Relaxed structures from a DFT study of the reaction O-H* + GaCl3 → O-GaCl2* + HCl (first ligand exchange) on hydroxylated wurtzite ZnO(0001), with 5.6 bridging OH per nm²

They can include metastable forms and reference structures, such as a clean host or a free molecule. Learned potentials proposed many of the starting structures, and made any amorphous part.

A slab (Cl2GaH11O54Zn48), relaxed in r2SCAN+rVV10 with the first 54 atoms held:
116
Lattice="11.174 0 0 -5.587 9.677 0 0 0 27.5" pbc="T T F"
H 0.863 1.576 6
H 6.45 1.576 6
H 0.863 4.802 6
H 6.45 4.801 6
H 0.863 8.027 6
H 6.45 8.027 6
O 0.86 1.577 6.964
O 6.447 1.577 6.964
O 3.672 3.197 6.997
O 9.259 3.197 6.997
O 0.86 4.803 6.964
O 6.447 4.803 6.964
O -1.915 6.423 6.997
O 3.672 6.423 6.997
O 0.86 8.028 6.964
O 6.447 8.029 6.964
O -1.915 9.648 6.997
O 3.672 9.649 6.997
Zn 4.475 1.585 7.592
Zn 10.062 1.585 7.592
Zn 1.898 3.19 7.625
Zn 7.486 3.19 7.625
Zn -1.112 4.81 7.592
Zn 4.475 4.81 7.592
Zn -3.689 6.416 7.625
Zn 1.899 6.416 7.625
Zn -1.112 8.036 7.592
Zn 4.475 8.036 7.592
Zn -3.689 9.642 7.625
Zn 1.898 9.642 7.625
O 4.606 1.587 9.586
O 10.193 1.587 9.586
O 1.751 3.179 9.559
O 7.339 3.179 9.559
O -0.981 4.812 9.586
O 4.606 4.812 9.586
O 1.752 6.405 9.559
O 7.339 6.405 9.559
O -0.981 8.038 9.586
O 4.606 8.038 9.586
O -3.836 9.63 9.559
O 1.751 9.63 9.559
Zn 3.638 3.2 10.166
Zn 9.225 3.2 10.166
Zn -1.949 6.425 10.166
Zn 3.638 6.425 10.166
Zn -1.949 9.651 10.166
Zn 3.638 9.651 10.166
Zn 0.864 1.565 10.272
Zn 6.451 1.565 10.272
Zn 0.864 4.791 10.272
Zn 6.451 4.79 10.272
Zn 0.864 8.016 10.272
Zn 6.451 8.016 10.272
O 3.569 3.193 12.145
O 9.153 3.176 12.118
O -1.999 6.407 12.12
O 3.596 6.42 12.129
O -1.977 9.623 12.13
O 3.597 9.653 12.127
O 0.901 1.575 12.246
O 6.447 1.579 12.223
O 0.895 4.81 12.243
O 6.454 4.809 12.219
O 6.476 8.012 12.22
O 0.888 8.05 12.23
Zn 4.542 1.579 12.707
Zn 10.149 1.59 12.684
Zn -1.041 4.789 12.663
Zn 4.554 4.803 12.72
Zn -1.026 8.002 12.706
Zn 4.565 8.036 12.682
Zn 7.338 3.199 12.936
Zn 1.796 6.445 12.923
Zn -3.784 9.609 12.915
Zn 1.793 9.671 12.938
Zn 1.775 3.197 12.978
Zn 7.376 6.398 12.965
O 4.476 1.555 14.638
O 10.167 1.607 14.62
O -1.051 4.705 14.575
O 4.502 4.803 14.646
O -1.021 7.93 14.639
O 4.548 8.062 14.607
O 7.422 0.043 14.936
O 7.312 3.192 14.913
O 7.407 6.391 14.936
O 1.811 6.512 14.944
O -3.742 9.566 14.918
O 1.729 3.203 15.063
Zn 9.201 3.158 15.282
Zn 3.727 6.447 15.332
Zn -1.834 9.562 15.318
Zn 3.743 9.669 15.321
Zn 0.763 1.473 15.43
Zn 3.695 3.191 15.367
Zn 0.705 4.92 15.447
Zn -1.857 6.322 15.389
Zn 0.739 8.109 15.502
Zn 6.236 1.608 15.578
Zn 6.295 7.981 15.551
Zn 6.273 4.816 15.663
O 10.923 0.081 16.685
O 5.265 3.168 16.709
O 5.259 6.481 16.68
O -0.244 9.547 16.673
O -0.376 6.009 16.794
O -1.049 3.216 17.105
H 10.904 0.002 17.643
H 5.22 6.46 17.64
H -0.355 9.425 17.62
H -1.13 2.445 17.676
H 5.203 3.172 17.668
Ga -1.089 4.887 18.002
Cl 7.885 5.281 18.08
Cl -0.195 4.627 19.94

A slab (Cl2GaH11O54Zn48), relaxed in r2SCAN+rVV10 with the first 54 atoms held:
116
Lattice="11.174 0 0 -5.587 9.677 0 0 0 27.5" pbc="T T F"
H 0.863 1.576 6
H 6.45 1.576 6
H 0.863 4.802 6
H 6.45 4.802 6
H 0.863 8.027 6
H 6.45 8.027 6
O 0.86 1.577 6.964
O 6.447 1.577 6.964
O 3.672 3.197 6.997
O 9.259 3.197 6.997
O 0.86 4.803 6.964
O 6.447 4.803 6.964
O -1.915 6.423 6.997
O 3.672 6.423 6.997
O 0.86 8.028 6.964
O 6.447 8.029 6.964
O -1.915 9.648 6.997
O 3.672 9.648 6.997
Zn 4.475 1.585 7.592
Zn 10.062 1.585 7.592
Zn 1.898 3.19 7.626
Zn 7.486 3.19 7.626
Zn -1.112 4.81 7.592
Zn 4.475 4.81 7.592
Zn -3.688 6.416 7.626
Zn 1.898 6.416 7.626
Zn -1.112 8.036 7.592
Zn 4.475 8.036 7.592
Zn -3.688 9.642 7.626
Zn 1.898 9.642 7.626
O 4.606 1.587 9.586
O 10.193 1.587 9.586
O 1.752 3.179 9.559
O 7.339 3.179 9.559
O -0.981 4.812 9.586
O 4.606 4.812 9.586
O 1.752 6.405 9.559
O 7.339 6.405 9.559
O -0.981 8.038 9.586
O 4.606 8.038 9.586
O -3.836 9.63 9.559
O 1.752 9.63 9.559
Zn 3.638 3.2 10.166
Zn 9.225 3.2 10.166
Zn -1.949 6.425 10.166
Zn 3.638 6.425 10.166
Zn -1.949 9.651 10.166
Zn 3.638 9.651 10.166
Zn 0.864 1.565 10.272
Zn 6.451 1.565 10.272
Zn 0.864 4.791 10.272
Zn 6.451 4.79 10.272
Zn 0.864 8.016 10.272
Zn 6.451 8.016 10.272
O 3.606 3.162 12.138
O 9.197 3.218 12.115
O 3.583 6.404 12.135
O -2.001 6.466 12.119
O -1.971 9.611 12.136
O 3.59 9.668 12.141
O 0.871 1.57 12.217
O 6.478 1.603 12.245
O 0.902 4.768 12.226
O 6.457 4.812 12.212
O 6.417 8.009 12.202
O 0.895 8.026 12.265
Zn 4.559 1.549 12.717
Zn 10.14 1.61 12.717
Zn -1.031 4.849 12.668
Zn 4.556 4.792 12.705
Zn 4.526 8.03 12.715
Zn -1.016 8.014 12.805
Zn 1.801 3.153 12.939
Zn 7.405 3.24 12.915
Zn 1.783 6.378 12.941
Zn 7.366 6.427 12.926
Zn -3.817 9.605 12.852
Zn 1.789 9.664 12.936
O 4.507 4.746 14.633
O -1.021 4.963 14.563
O 4.418 8.046 14.645
O 4.567 1.458 14.667
O 10.122 1.688 14.652
O -0.962 8.026 14.766
O -3.851 9.555 14.805
O 7.459 3.32 14.902
O 7.317 6.454 14.877
O 7.381 0.075 14.993
O 1.832 3.061 14.958
O 1.78 6.31 14.974
Zn 9.325 0.05 15.342
Zn -1.984 9.575 15.314
Zn 6.372 1.75 15.391
Zn 3.75 3.109 15.362
Zn -1.807 3.352 15.381
Zn 3.706 6.373 15.355
Zn 0.874 8.026 15.433
Zn 0.733 1.47 15.463
Zn 0.714 4.68 15.465
Zn -1.978 6.423 15.471
Zn 6.277 4.861 15.563
Zn 6.219 8.009 15.558
O 10.932 0.034 16.652
O 5.37 3.093 16.657
O 5.277 6.402 16.68
O -0.377 3.605 16.783
O -1.595 6.198 17.313
H -0.729 4.282 17.389
O 0.772 7.984 17.415
H 10.901 0.132 17.608
H 5.271 2.959 17.604
H 5.207 6.398 17.639
Cl -2.043 9.564 17.671
H 1.258 8.633 17.932
Ga -0.905 7.549 18.183
Cl -0.653 7.654 20.313

A slab (Cl2GaH11O54Zn48), relaxed in r2SCAN+rVV10 with the first 54 atoms held:
116
Lattice="11.174 0 0 -5.587 9.677 0 0 0 27.5" pbc="T T F"
H 0.863 1.576 6
H 6.45 1.576 6
H 0.863 4.802 6
H 6.45 4.802 6
H 0.863 8.027 6
H 6.45 8.027 6
O 0.86 1.577 6.964
O 6.447 1.577 6.964
O 3.672 3.197 6.997
O 9.259 3.197 6.997
O 0.86 4.803 6.964
O 6.447 4.803 6.964
O -1.915 6.423 6.997
O 3.672 6.423 6.997
O 0.86 8.028 6.964
O 6.447 8.029 6.964
O -1.915 9.648 6.997
O 3.672 9.648 6.997
Zn 4.475 1.585 7.592
Zn 10.062 1.585 7.592
Zn 1.898 3.19 7.626
Zn 7.486 3.19 7.626
Zn -1.112 4.81 7.592
Zn 4.475 4.81 7.592
Zn -3.688 6.416 7.626
Zn 1.898 6.416 7.626
Zn -1.112 8.036 7.592
Zn 4.475 8.036 7.592
Zn -3.688 9.642 7.626
Zn 1.898 9.642 7.626
O 4.606 1.587 9.586
O 10.193 1.587 9.586
O 1.752 3.179 9.559
O 7.339 3.179 9.559
O -0.981 4.812 9.586
O 4.606 4.812 9.586
O 1.752 6.405 9.559
O 7.339 6.405 9.559
O -0.981 8.038 9.586
O 4.606 8.038 9.586
O -3.836 9.63 9.559
O 1.752 9.63 9.559
Zn 3.638 3.2 10.166
Zn 9.225 3.2 10.166
Zn -1.949 6.425 10.166
Zn 3.638 6.425 10.166
Zn -1.949 9.651 10.166
Zn 3.638 9.651 10.166
Zn 0.864 1.565 10.272
Zn 6.451 1.565 10.272
Zn 0.864 4.791 10.272
Zn 6.451 4.79 10.272
Zn 0.864 8.016 10.272
Zn 6.451 8.016 10.272
O 3.595 3.19 12.111
O 9.178 3.226 12.146
O -1.999 6.446 12.141
O 3.595 6.416 12.123
O -1.988 9.617 12.13
O 3.59 9.665 12.131
O 0.878 1.543 12.219
O 6.488 1.598 12.218
O 0.857 4.767 12.239
O 6.474 4.784 12.22
O 6.445 8.026 12.219
O 0.903 8.032 12.251
Zn 4.569 1.569 12.653
Zn 10.142 1.604 12.695
Zn -1.056 4.839 12.746
Zn 4.567 4.8 12.684
Zn 4.541 8.042 12.702
Zn -1.013 8.033 12.754
Zn 7.378 0.005 12.94
Zn 1.798 3.141 12.898
Zn 1.791 6.377 12.893
Zn 7.343 6.413 12.92
Zn -3.797 9.614 12.944
Zn 7.373 3.194 12.997
O 4.547 1.563 14.555
O 10.125 1.651 14.626
O 4.515 4.795 14.604
O 4.45 8.055 14.629
O -1.064 4.942 14.707
O -0.934 8.021 14.708
O 1.833 3.08 14.893
O 1.785 6.295 14.91
O 7.293 6.424 14.892
O -3.785 9.586 14.927
O 7.384 0.048 14.966
O 7.399 3.215 14.994
Zn 9.304 0.033 15.342
Zn 3.74 3.156 15.297
Zn 3.714 6.4 15.337
Zn -1.867 3.262 15.357
Zn 0.755 4.656 15.394
Zn -2.004 6.524 15.353
Zn 0.901 8.027 15.351
Zn -1.887 9.669 15.364
Zn 0.703 1.525 15.553
Zn 6.247 4.804 15.58
Zn 6.223 8.024 15.573
Zn 6.19 1.576 15.659
O 10.89 0.01 16.679
O 5.273 3.192 16.684
O -0.23 3.31 16.674
O 5.275 6.422 16.696
O 4.928 0.241 16.881
O -1.858 7.176 17.282
H 10.782 0.031 17.634
H 5.104 3.008 17.613
H -0.285 3.428 17.626
H 5.111 6.425 17.643
Cl 1.346 7.557 17.735
H -2.336 6.734 17.99
Ga -0.719 8.526 17.976
Cl -1.223 8.656 20.065
